Relaxed surfaces of Pt5Ta5Ni21Te10 (I4)

Miller indices refer to the conventional cell with roughly a = 8.6 Å, c = 19.2 Å. A slab's termination, or an adsorbate's site, needn't be the most stable one. Unless it was free, the lattice is the bulk crystal's, which may come from another functional.

A (001) slab (42 Ni, 10 Pt, 10 Ta and 20 Te atoms), relaxed in r2SCAN with the first 31 atoms held:
82
Lattice="8.4413 0 0 0 8.4413 0 0 0 31.9301" pbc="T T F"
Ni 4.221 0 12.802
Ni 6.774 0.831 12.793
Ni 0.831 1.668 12.793
Ni 3.371 2.523 12.815
Ni 5.918 3.371 12.815
Ni 0 4.221 12.802
Ni 2.523 5.071 12.815
Ni 5.071 5.918 12.815
Ni 7.61 6.774 12.793
Ni 1.668 7.61 12.793
Te 4.221 4.221 14.513
Te 2.538 0.831 14.565
Te 7.611 2.538 14.565
Te 0.831 5.903 14.565
Te 5.903 7.611 14.565
Ni 0 0 14.691
Te 0 0 17.241
Te 5.073 1.695 17.239
Te 1.695 3.368 17.239
Te 6.747 5.073 17.239
Te 3.368 6.747 17.239
Ni 6.75 0.839 18.946
Ni 0.839 1.692 18.946
Ni 3.372 2.523 18.948
Ni 5.918 3.372 18.948
Ni 2.523 5.07 18.948
Ni 5.07 5.918 18.948
Ni 7.602 6.75 18.946
Ni 1.692 7.602 18.946
Ni 4.221 0 18.954
Ni 0 4.221 18.954
Te 2.534 0.852 7.437
Te 7.589 2.534 7.437
Te 4.221 4.221 7.434
Te 0.852 5.907 7.437
Te 5.907 7.589 7.437
Ni 6.743 0.849 9.145
Ni 0.849 1.699 9.145
Ni 7.593 6.743 9.145
Ni 1.699 7.593 9.145
Ni 4.221 0 9.156
Ni 3.387 2.536 9.161
Ni 5.905 3.387 9.161
Ni 0 4.221 9.156
Ni 2.536 5.055 9.161
Ni 5.055 5.905 9.161
Pt 0 0 10.957
Ta 2.538 0.844 10.97
Pt 5.07 1.688 11
Ta 7.598 2.538 10.97
Pt 1.688 3.371 11
Ta 4.221 4.221 10.999
Pt 6.753 5.07 11
Ta 0.844 5.903 10.97
Pt 3.371 6.753 11
Ta 5.903 7.598 10.97
Pt 4.221 4.221 20.74
Ta 0 0 20.849
Pt 2.523 0.842 20.771
Ta 5.062 1.678 20.78
Pt 7.599 2.523 20.771
Ta 1.678 3.379 20.78
Ta 6.764 5.062 20.78
Pt 0.842 5.919 20.771
Ta 3.379 6.764 20.78
Pt 5.919 7.599 20.771
Ni 4.221 0 22.614
Ni 6.738 0.851 22.629
Ni 0.851 1.703 22.629
Ni 3.372 2.515 22.561
Ni 5.926 3.372 22.561
Ni 0 4.221 22.614
Ni 2.515 5.069 22.561
Ni 5.069 5.926 22.561
Ni 7.591 6.738 22.629
Ni 1.703 7.591 22.629
Ni 4.221 4.221 24.135
Te 0 0 24.318
Te 5.035 1.716 24.387
Te 1.716 3.407 24.387
Te 6.726 5.035 24.387
Te 3.407 6.726 24.387

A (121) slab (63 Ni, 15 Pt, 15 Ta and 30 Te atoms), relaxed in r2SCAN with the first 41 atoms held:
123
Lattice="11.4657 0 0 -2.1436 16.4128 0 0 0 25.2032" pbc="T T F"
Ni 10.197 2.898 11.157
Ni 0.589 6.166 11.159
Ni 2.464 9.466 11.158
Ni 4.319 12.736 11.159
Ni 6.193 16.019 11.159
Pt 10.829 0.368 11.502
Pt 1.225 3.648 11.51
Pt 3.058 6.946 11.498
Pt 4.953 10.209 11.499
Pt 6.815 13.489 11.507
Ni 1.853 1.117 11.84
Ni 3.71 4.433 11.844
Ni 5.55 7.674 11.849
Ni 9.299 14.255 11.848
Ni 7.444 10.968 11.861
Ni 6.25 5.133 12.206
Te 6.563 0.619 12.697
Te 8.428 3.896 12.688
Te 10.29 7.175 12.679
Te 0.684 10.454 12.693
Te 2.559 13.752 12.684
Ni 8.952 1.427 13.005
Ni 10.815 4.712 13.017
Ni 1.214 7.994 13.022
Ni 3.086 11.272 13.013
Ni 4.946 14.556 13.001
Ta 0.016 2.162 13.366
Ta 1.842 5.463 13.363
Ta 3.711 8.753 13.36
Ta 5.571 12.024 13.355
Ta 7.44 15.314 13.352
Ni 2.479 2.946 13.703
Ni 4.322 6.226 13.676
Ni 6.191 9.508 13.701
Ni 8.045 12.799 13.723
Ni -1.54 16.057 13.705
Te 2.992 0.472 14.025
Te 4.903 3.738 14.046
Te 6.772 7.021 14.026
Te 8.622 10.285 14.044
Te -0.975 13.568 14.024
Ni 10.915 2.467 7.641
Ni 1.334 5.719 7.613
Ni 3.159 9.072 7.639
Ni 6.91 15.613 7.633
Ni 5.029 12.381 7.66
Pt 1.875 3.228 7.822
Pt 3.723 6.581 7.817
Pt 5.564 9.885 7.812
Pt 7.483 13.139 7.832
Pt -2.132 16.398 7.812
Ni 4.211 4.115 8.327
Ni 6.081 7.44 8.326
Ni 7.934 10.675 8.292
Ni 2.406 0.739 8.381
Ni -1.562 13.963 8.385
Te 7.209 0.248 8.839
Te 9.063 3.533 8.826
Te -0.513 6.79 8.796
Te 3.128 13.43 8.829
Te 1.316 10.105 8.866
Ni 0.973 14.645 8.981
Ni 9.489 1.128 9.405
Ni -0.127 4.398 9.42
Ni 1.741 7.689 9.398
Ni 3.596 11.014 9.4
Ni 5.445 14.256 9.424
Ta 0.617 1.809 9.618
Ta 2.459 5.103 9.614
Ta 4.324 8.413 9.616
Ta 6.21 11.672 9.624
Ta 8.067 14.96 9.615
Ni 3.15 2.564 10.076
Ni 4.978 5.871 10.08
Ni 6.874 9.103 10.112
Ni 8.733 12.4 10.1
Ni -0.89 15.694 10.096
Te 7.407 6.632 10.237
Te 9.227 9.934 10.225
Te 5.553 3.387 10.257
Te 3.776 0.156 10.356
Te -0.343 13.1 10.362
Ni 9.624 3.218 14.809
Ni 0.025 6.491 14.787
Ni 1.806 9.855 14.842
Ni 3.76 13.063 14.787
Ni 5.61 16.335 14.809
Pt 10.201 0.707 15.206
Pt 0.605 3.997 15.213
Pt 2.448 7.297 15.204
Pt 4.331 10.58 15.213
Pt 6.187 13.845 15.225
Ni 1.201 1.487 15.492
Ni 3.071 4.787 15.475
Ni 4.902 8.07 15.498
Ni 6.828 11.324 15.514
Ni 8.678 14.582 15.505
Ni 9.428 12.007 15.662
Ni 0.597 8.425 16.44
Ni 8.33 1.774 16.451
Ni 10.2 5.082 16.457
Ni 2.417 11.593 16.469
Ni 4.319 14.879 16.503
Te 0.025 10.851 16.639
Ta 10.828 2.53 17.026
Ta 1.221 5.818 17.023
Ta 3.073 9.11 16.98
Ta 4.96 12.382 17.034
Ta 6.826 15.658 17.023
Ni 7.628 13.027 17.112
Ni 1.943 3.247 17.168
Ni 3.777 6.572 17.189
Ni 5.631 9.783 17.185
Ni -2.06 16.371 17.159
Te 8.542 3.84 17.842
Te 6.699 0.537 17.884
Te 10.449 7.164 17.863
Te 2.683 13.587 17.942
Te 6.857 11.302 18.733
Te 8.707 14.576 18.738
Te 1.212 1.487 18.779
Te 3.076 4.775 18.777
Te 4.812 8.121 18.858

A (101) slab (84 Ni, 20 Pt, 20 Ta and 40 Te atoms), relaxed in r2SCAN with the first 72 atoms held:
164
Lattice="11.4657 0 0 -5.251 15.6972 0 0 0 30.4032" pbc="T T F"
Pt 8.309 1.25 12.09
Ni -0.665 2.057 12.056
Pt -0.05 9.099 12.09
Ni 2.443 9.906 12.056
Ni 5.84 0.402 12.16
Ni -2.518 8.25 12.16
Ni -0.023 4.549 12.823
Te 2.407 5.396 12.758
Ni 3.084 12.397 12.823
Te 5.514 13.244 12.758
Ni 6.465 2.893 12.939
Ta 8.962 3.722 12.879
Ni -1.893 10.742 12.939
Ta 0.604 11.57 12.879
Te 4.076 2.009 13.024
Te 7.183 9.858 13.024
Ni 0.603 7.046 13.583
Ni 3.143 7.835 13.571
Ni 3.71 14.895 13.583
Ni -5.215 15.683 13.571
Ni 7.09 5.369 13.702
Pt -1.883 6.197 13.659
Ni -1.268 13.218 13.702
Pt 1.225 14.046 13.659
Te 0.557 2.51 14.284
Te 3.664 10.358 14.284
Ta 7.093 0.824 14.436
Ni 9.573 1.643 14.351
Ta -1.265 8.672 14.436
Ni 1.215 9.492 14.351
Ni 7.708 7.847 14.485
Ni -0.65 15.695 14.485
Te 5.321 6.972 14.581
Te -3.038 14.821 14.581
Ni -1.254 4.122 15.145
Ni 1.853 11.97 15.145
Pt 7.721 3.302 15.202
Pt -0.637 11.151 15.202
Ni 5.229 2.469 15.259
Ni -3.129 10.318 15.259
Ni -0.628 6.614 15.923
Te 1.795 7.474 15.852
Ni 2.479 14.463 15.923
Te 4.903 15.323 15.852
Ni 5.844 4.945 16.026
Ta 8.374 5.764 15.996
Ni -2.514 12.794 16.026
Ta 0.016 13.612 15.996
Te 3.455 4.088 16.136
Te 6.563 11.937 16.136
Ni 8.335 1.24 16.699
Ni -0.023 9.088 16.699
Pt 5.851 0.403 16.76
Ni 6.462 7.423 16.809
Pt -2.507 8.252 16.76
Ni -1.896 15.272 16.809
Te -0.116 4.585 17.376
Te 2.992 12.434 17.376
Ta 6.476 2.883 17.524
Ni 8.962 3.705 17.484
Ta -1.882 10.732 17.524
Ni 0.603 11.553 17.484
Ni 3.983 2.049 17.573
Ni 7.09 9.898 17.573
Te 1.596 1.191 17.673
Te 4.703 9.039 17.673
Pt 7.097 5.357 18.303
Ni -1.878 6.197 18.263
Pt -1.262 13.205 18.303
Ni 1.229 14.046 18.263
Ni 4.608 4.541 18.352
Ni -3.751 12.389 18.352
Te 2.695 6.988 6.563
Te 5.862 15.034 6.787
Ni 0.963 8.647 7.304
Te 7.907 1.602 7.452
Te 1.687 2.615 7.539
Ni 10.58 1.973 7.572
Pt 2.992 9.979 7.613
Te -1.03 9.997 7.749
Ni 2.027 5.105 8.065
Te 5.543 10.775 8.214
Ta -0.241 4.437 8.307
Ni 0.733 11.568 8.415
Ta 3.18 12.389 8.407
Ni 5.442 13.247 8.385
Ni 8.854 3.65 8.478
Pt 3.579 14.972 8.749
Pt 0.377 6.877 8.927
Ni 2.835 7.605 8.946
Ni 11.355 0.037 9.111
Ni 9.399 6.087 9.233
Ni 1.197 13.986 9.152
Ta 1.4 9.486 9.691
Ni 7.084 0.932 9.836
Ta 9.625 1.665 9.813
Ni 0.548 2.486 9.799
Te 7.798 7.863 9.885
Ni -1.3 8.772 9.912
Te -0.527 15.676 9.864
Ni 3.878 10.571 10.122
Pt -1.287 4.126 10.618
Ni 1.113 5.023 10.557
Ni -0.561 11.117 10.587
Pt 1.855 12.006 10.604
Ni 4.285 12.991 10.587
Ni 7.711 3.329 10.711
Te 4.185 8.234 10.978
Te 1.203 0.423 11.181
Ta 2.467 14.533 11.222
Ta -0.675 6.637 11.289
Ni 1.78 7.448 11.296
Ni 4.936 15.326 11.343
Te 5.888 4.858 11.438
Ni 8.258 5.787 11.421
Te -2.39 12.68 11.402
Ni -0.044 13.64 11.391
Te 9.577 1.673 18.876
Te 1.216 9.533 18.885
Ni 7.12 0.809 18.996
Ni -1.249 8.675 19.001
Ni -3.114 14.836 19.028
Ni 5.242 6.993 19.066
Ta 7.711 7.8 19.159
Te 5.908 13.98 19.249
Ta -0.657 15.636 19.162
Te 2.837 6.148 19.271
Ni 2.816 1.582 19.816
Pt 5.25 2.441 19.824
Ni 7.729 3.299 19.771
Ni 5.928 9.444 19.826
Pt -3.123 10.321 19.823
Ni -0.629 11.156 19.771
Ni 3.306 4.008 20.448
Ni 6.48 11.924 20.534
Ni 0.027 13.623 20.521
Ta 5.763 4.931 20.634
Ni 8.369 5.746 20.568
Te -0.68 6.642 20.602
Te 2.429 14.511 20.615
Ta -2.608 12.816 20.672
Ni 8.474 1.271 21.142
Ni 0.137 9.044 21.135
Ni -4.327 14.723 21.222
Ni 5.886 0.435 21.268
Ni -2.467 8.286 21.255
Ni 4.011 6.726 21.363
Pt 6.504 7.441 21.506
Pt -1.861 15.291 21.501
Ni 4.57 9.029 21.816
Ni 1.539 1.291 21.894
Ni -1.917 10.689 21.942
Ni 6.464 2.826 22.006
Ta 7.057 9.886 22.029
Ta 3.984 2.072 22.052
Te 10.669 0.487 22.239
Te 8.816 3.667 22.205
Te 2.278 8.223 22.336
Te 0.446 11.337 22.304
Te 4.883 11.441 22.443
Te 1.811 3.745 22.494
Ni -1.246 13.1 22.552
Ni 6.959 5.255 22.654
Pt 4.555 4.494 22.856

A (123) slab (84 Ni, 20 Pt, 20 Ta and 40 Te atoms), relaxed in r2SCAN with the first 77 atoms held:
164
Lattice="11.4657 0 0 -3.1074 18.6179 0 0 0 29.0561" pbc="T T F"
Pt 5.201 2.782 11.617
Pt 4.614 6.509 11.631
Pt 3.989 10.229 11.638
Pt 3.368 13.963 11.634
Pt 2.744 17.683 11.64
Te 9.527 1.579 11.801
Te 8.915 5.306 11.783
Te 8.243 9.03 11.767
Te 7.658 12.769 11.803
Te 7.046 16.497 11.785
Ni 1.5 9.818 12.345
Ni 0.875 13.541 12.347
Ni 2.733 2.37 12.362
Ni 2.122 6.095 12.357
Ni 0.248 17.265 12.358
Ni 7.082 1.206 12.538
Ni 6.466 4.882 12.541
Ni 5.227 12.354 12.544
Ni 4.623 16.08 12.541
Ni 5.854 8.633 12.56
Ta 4.607 0.766 13.274
Ta 3.986 4.499 13.271
Ta 3.369 8.211 13.266
Ta 2.747 11.943 13.263
Ta 2.159 15.67 13.29
Ni 8.394 3.315 13.49
Ni 2.122 0.354 13.991
Ni 1.493 4.082 13.986
Ni 0.875 7.79 13.988
Ni 0.251 11.534 13.987
Ni -0.37 15.241 13.987
Ni 5.854 2.888 14.153
Ni 5.227 6.613 14.178
Ni 4.586 10.336 14.194
Ni 3.997 14.051 14.185
Ni 3.373 17.797 14.183
Te 10.571 3.678 14.767
Te 9.954 7.398 14.758
Te 9.327 11.115 14.77
Te 8.706 14.858 14.762
Te 8.079 18.576 14.774
Pt 3.368 2.481 14.902
Pt 2.744 6.201 14.908
Pt 2.094 9.918 14.885
Pt 1.507 13.645 14.899
Pt 0.882 17.365 14.905
Te 5.135 16.166 15.035
Te 7.658 1.287 15.071
Te 7.046 5.015 15.053
Te 6.42 8.714 15.069
Te 5.808 12.442 15.051
Ni 0.875 2.059 15.615
Ni 0.248 5.783 15.625
Ni -0.374 9.506 15.63
Ni -0.985 13.231 15.624
Ni -1.607 16.954 15.612
Ni 5.227 0.872 15.812
Ni 4.623 4.598 15.809
Ni 3.974 8.342 15.805
Ni 3.358 12.018 15.809
Ni 2.747 15.769 15.828
Ta 2.747 0.461 16.531
Ta 1.499 7.902 16.542
Ta 0.878 11.635 16.539
Ta 0.261 15.347 16.534
Ta 2.159 4.188 16.557
Ni 5.287 10.451 16.757
Ni 0.251 0.052 17.255
Ni -0.37 3.76 17.255
Ni -0.985 7.49 17.258
Ni -1.614 11.218 17.253
Ni -2.232 14.926 17.256
Ni 2.746 10.024 17.42
Ni 2.12 13.749 17.446
Ni 3.997 2.57 17.453
Ni 3.373 6.315 17.451
Ni 1.479 17.472 17.462
Ni 5.286 4.697 7.638
Ni 5.84 0.965 7.672
Ni 4.623 8.452 7.67
Ni 3.946 12.134 7.678
Ni 3.359 15.869 7.658
Te 3.473 0.57 8.113
Te 2.918 4.323 8.062
Te 2.255 8.044 8.087
Te 1.582 11.742 8.132
Te 0.996 15.471 8.104
Pt 7.099 3.078 8.394
Pt 6.457 6.83 8.386
Pt 5.855 10.575 8.397
Pt 5.209 14.256 8.361
Pt 4.61 17.979 8.39
Ni 4.398 2.641 9.174
Ni 3.765 6.382 9.192
Ni 3.154 10.101 9.19
Ni 2.558 13.817 9.157
Ni 1.919 17.537 9.176
Ni 8.12 5.2 9.443
Ni 7.518 8.908 9.422
Ni 6.935 12.684 9.436
Ni 6.32 16.328 9.426
Ni 8.77 1.438 9.453
Ta 5.819 4.798 9.947
Ta 6.461 1.068 9.96
Ta 5.218 8.533 9.967
Ta 4.601 12.254 9.96
Ta 3.978 15.973 9.952
Ni 8.264 14.776 10.582
Ni 3.942 0.646 10.725
Ni 3.323 4.391 10.725
Ni 2.707 8.104 10.734
Ni 2.081 11.838 10.734
Ni 1.478 15.552 10.722
Ni 7.706 3.2 10.99
Ni 7.121 6.92 11.018
Ni 6.499 10.671 11
Ni 5.847 14.376 10.951
Ni 5.257 18.086 10.996
Te -0.91 15.157 11.437
Te 1.584 0.266 11.508
Te 0.956 3.988 11.499
Te 0.338 7.716 11.505
Te -0.289 11.425 11.516
Pt 1.466 2.176 18.138
Pt -0.396 13.327 18.149
Pt -1.037 17.046 18.132
Pt 0.853 5.884 18.166
Pt 0.234 9.594 18.166
Te 7.414 10.806 18.319
Te 5.816 0.932 18.36
Te 5.115 4.674 18.359
Te 4.529 8.407 18.399
Te 3.867 12.148 18.408
Te 3.32 15.885 18.377
Ni 9.89 5.489 18.632
Ni 9.274 9.221 18.616
Ni 8.646 12.919 18.644
Ni 10.517 1.748 18.655
Ni 8.052 16.636 18.751
Ni 3.337 0.568 19.023
Ni 2.715 4.29 18.993
Ni 2.094 8.011 19.009
Ni 1.423 11.713 18.996
Ni 0.861 15.429 19.034
Te 8.97 3.423 19.667
Te 8.37 7.179 19.688
Ta -1.041 11.292 19.716
Ta 0.894 0.21 19.77
Ta 0.229 3.884 19.769
Ta -0.359 7.576 19.781
Te 7.19 14.534 19.844
Ta -1.574 15 19.787
Te 6.552 18.327 19.823
Ni 1.882 17.535 19.898
Ni 2.26 2.288 20.499
Ni 1.619 5.976 20.549
Ni 0.328 13.437 20.538
Ni -0.492 17.141 20.53
Ni 0.9 9.787 20.569
Te 3.554 0.521 21.656
Te 1.031 15.543 21.656
Te 1.001 7.819 22.139
Te 1.563 4.005 22.153
Te 0.075 11.586 22.182

A (110) slab (42 Ni, 10 Pt, 10 Ta and 20 Te atoms), relaxed in r2SCAN with the first 28 atoms held:
82
Lattice="11.4657 0 0 -5.251 10.1926 0 0 0 26.8379" pbc="T T F"
Pt 1.846 3.069 11.623
Te 8.01 6.308 11.642
Ta 4.949 8.163 11.633
Te 1.932 10.006 11.618
Ni 9.573 0.452 12.235
Ni 4.337 3.645 12.236
Ni 1.211 5.546 12.224
Ni -4.036 8.759 12.202
Ta 0.604 1.036 12.827
Te 9.043 2.864 12.823
Pt 3.707 6.122 12.822
Te -1.587 9.373 12.817
Ni 3.084 1.615 13.419
Ni -0.022 3.509 13.419
Ni 6.191 6.711 13.419
Ni 3.086 8.605 13.419
Te 5.514 2.214 14.021
Ta 2.463 4.085 14.011
Te -0.548 5.939 14.015
Pt 5.578 9.189 14.015
Ni 10.197 1.479 14.614
Ni 4.938 4.673 14.636
Ni 1.839 6.572 14.603
Ni -3.398 9.765 14.602
Pt 1.225 2.05 15.215
Te 7.383 5.28 15.196
Ta 4.333 7.151 15.205
Te 1.312 8.989 15.22
Te -3.77 8.487 6.609
Te 8.523 0.313 7.485
Ni 3.047 1.615 7.794
Te -0.475 3.783 7.817
Ni 6.25 6.848 7.833
Pt 2.389 4.086 8.062
Ta 5.552 9.166 8.138
Ni 4.742 4.793 8.711
Ni -3.409 9.746 8.776
Ni 10.201 1.597 8.861
Ni 1.886 6.48 8.858
Te 4.32 0.081 9.242
Ta 1.218 2.063 9.232
Pt 4.255 7.229 9.239
Ni 3.792 2.56 9.931
Ni 3.736 9.809 9.929
Ni 0.448 4.514 10.037
Ni 6.846 7.783 9.972
Te 6.113 3.381 10.208
Pt 11.447 0.033 10.44
Ta 3.059 5.046 10.409
Te 0.015 6.96 10.383
Ni -2.095 8.346 10.578
Ni 2.466 0.588 11.021
Ni -0.613 2.48 11.13
Ni 5.585 5.684 11.09
Ni 2.395 7.602 11.121
Ni 3.703 2.632 15.733
Ni 6.851 7.687 15.732
Ni 0.56 4.54 15.804
Ni 3.687 9.67 15.75
Ni 6.253 3.211 16.177
Ta 0.043 0.042 16.425
Pt 3.059 5.097 16.405
Te -2.244 8.334 16.442
Te 8.318 1.793 16.614
Ni 2.619 0.593 16.792
Ni 2.477 7.539 16.837
Ni -0.765 2.529 16.881
Ni 5.557 5.528 16.935
Ta 1.835 3.055 17.605
Te -1.23 4.986 17.569
Pt 4.998 8.106 17.608
Ni 4.403 3.488 17.904
Ni -4.088 8.799 17.99
Ni 9.767 0.367 18.079
Ni 1.217 5.503 18.084
Ta 3.718 6.146 18.709
Pt 0.675 1.017 18.765
Te 3.557 1.346 18.994
Ni -0.037 3.437 19.035
Ni 2.991 8.453 19
Te 5.974 4.76 19.378
Te 1.571 6.793 20.241

A (123) slab (84 Ni, 20 Pt, 20 Ta and 40 Te atoms), relaxed in r2SCAN with the first 77 atoms held:
164
Lattice="11.4657 0 0 -3.1074 18.6179 0 0 0 29.0547" pbc="T T F"
Pt 5.201 2.782 11.616
Pt 4.614 6.509 11.63
Pt 3.989 10.229 11.636
Pt 3.368 13.963 11.632
Pt 2.744 17.683 11.639
Te 9.527 1.579 11.799
Te 8.915 5.306 11.782
Te 8.243 9.03 11.766
Te 7.658 12.769 11.801
Te 7.046 16.497 11.784
Ni 1.5 9.818 12.343
Ni 0.875 13.541 12.346
Ni 2.733 2.37 12.361
Ni 2.122 6.095 12.355
Ni 0.248 17.265 12.356
Ni 7.082 1.206 12.536
Ni 6.466 4.882 12.54
Ni 5.227 12.354 12.543
Ni 4.623 16.08 12.539
Ni 5.854 8.633 12.559
Ta 4.607 0.766 13.272
Ta 3.986 4.499 13.27
Ta 3.369 8.211 13.265
Ta 2.747 11.943 13.262
Ta 2.159 15.67 13.288
Ni 8.394 3.315 13.488
Ni 2.122 0.354 13.989
Ni 1.493 4.082 13.984
Ni 0.875 7.79 13.986
Ni 0.251 11.534 13.986
Ni -0.37 15.241 13.986
Ni 5.854 2.888 14.151
Ni 5.227 6.613 14.176
Ni 4.586 10.336 14.193
Ni 3.997 14.051 14.184
Ni 3.373 17.797 14.182
Te 10.571 3.678 14.765
Te 9.954 7.398 14.756
Te 9.327 11.115 14.768
Te 8.706 14.858 14.761
Te 8.079 18.576 14.773
Pt 3.368 2.481 14.9
Pt 2.744 6.201 14.907
Pt 2.094 9.918 14.884
Pt 1.507 13.645 14.898
Pt 0.882 17.365 14.904
Te 5.808 12.442 15.049
Te 5.135 16.166 15.033
Te 7.658 1.287 15.069
Te 7.046 5.015 15.051
Te 6.42 8.714 15.067
Ni 0.875 2.059 15.614
Ni 0.248 5.783 15.624
Ni -0.374 9.506 15.629
Ni -0.985 13.231 15.623
Ni -1.607 16.954 15.611
Ni 5.227 0.872 15.81
Ni 4.623 4.598 15.807
Ni 3.974 8.342 15.804
Ni 3.358 12.018 15.808
Ni 2.747 15.769 15.826
Ta 2.747 0.461 16.53
Ta 1.499 7.902 16.54
Ta 0.878 11.635 16.537
Ta 0.261 15.347 16.533
Ta 2.159 4.188 16.556
Ni 5.287 10.451 16.756
Ni 0.251 0.052 17.253
Ni -0.37 3.76 17.254
Ni -0.985 7.49 17.257
Ni -1.614 11.218 17.252
Ni -2.232 14.926 17.254
Ni 3.373 6.315 17.45
Ni 2.746 10.024 17.419
Ni 2.12 13.749 17.444
Ni 3.997 2.57 17.451
Ni 1.479 17.472 17.461
Te 4.265 8.391 7.385
Ni 4.377 16.018 7.415
Te 1.97 15.619 7.63
Ni 5.779 0.978 7.696
Ni 5.162 4.695 7.668
Ni 3.869 12.119 7.709
Te 3.411 0.564 8.152
Te 2.787 4.385 8.184
Te 1.513 11.648 8.212
Pt 5.391 14.055 8.342
Pt 7.049 3.101 8.399
Pt 6.451 6.833 8.374
Pt 5.832 10.557 8.39
Pt 4.693 18.189 8.381
Ni 4.389 2.664 9.133
Ni 3.86 6.458 9.153
Ni 3.257 10.059 9.164
Ni 2.469 13.774 9.244
Ni 1.853 17.532 9.249
Ni 8.091 5.244 9.439
Ni 7.557 8.925 9.4
Ni 6.244 16.311 9.351
Ni 8.769 1.542 9.486
Ni 6.969 12.535 9.466
Ta 3.938 15.958 9.841
Ta 5.807 4.815 9.949
Ta 6.435 1.079 9.976
Ta 5.261 8.537 10.021
Ta 4.575 12.23 9.977
Ni 8.246 14.774 10.57
Ni 3.915 0.662 10.727
Ni 3.305 4.422 10.715
Ni 2.063 11.785 10.73
Ni 2.76 8.112 10.807
Ni 1.519 15.559 10.769
Ni 5.831 14.377 10.921
Ni 7.688 3.224 11.004
Ni 7.121 6.932 11.007
Ni 6.485 10.646 11.026
Ni 5.241 18.067 10.975
Te 0.378 7.718 11.435
Te -0.892 15.16 11.371
Te 1.564 0.268 11.523
Te 0.95 3.987 11.504
Te -0.301 11.423 11.524
Te 6.213 18.212 17.972
Pt 1.49 2.162 18.159
Pt 0.85 5.874 18.16
Pt 0.23 9.6 18.155
Te 7.45 10.835 18.245
Pt -0.39 13.346 18.169
Pt -1.021 17.043 18.172
Te 5.149 4.702 18.328
Te 5.824 1.025 18.426
Te 4.552 8.406 18.388
Te 3.891 12.14 18.397
Te 3.369 15.797 18.416
Ni 9.288 9.235 18.683
Ni 10.556 1.747 18.755
Ni 9.919 5.446 18.775
Ni 8.671 12.942 18.759
Ni 8.06 16.691 18.869
Ni 3.377 0.556 19.031
Ni 2.759 4.279 18.999
Ni 2.118 8.023 18.98
Ni 1.446 11.715 19.006
Ni 0.886 15.454 19.052
Ta -0.985 11.317 19.735
Ni 2.087 17.553 19.656
Ta 0.931 0.164 19.813
Ta 0.313 3.885 19.801
Te 8.419 7.197 19.809
Ta -0.324 7.577 19.786
Ta -1.553 15.046 19.816
Te 9.091 3.341 19.961
Te 7.228 14.598 20.002
Ni 6.985 18.51 20.27
Ni 2.338 2.291 20.517
Ni 1.732 6.038 20.496
Ni 1.011 9.761 20.523
Ni 0.435 13.416 20.534
Ni -0.121 17.225 20.533
Te 1.801 4.137 22.108
Te 1.119 7.836 22.113
Te -0.027 15.297 22.109
Te 2.318 0.393 22.16
Te 0.29 11.517 22.153
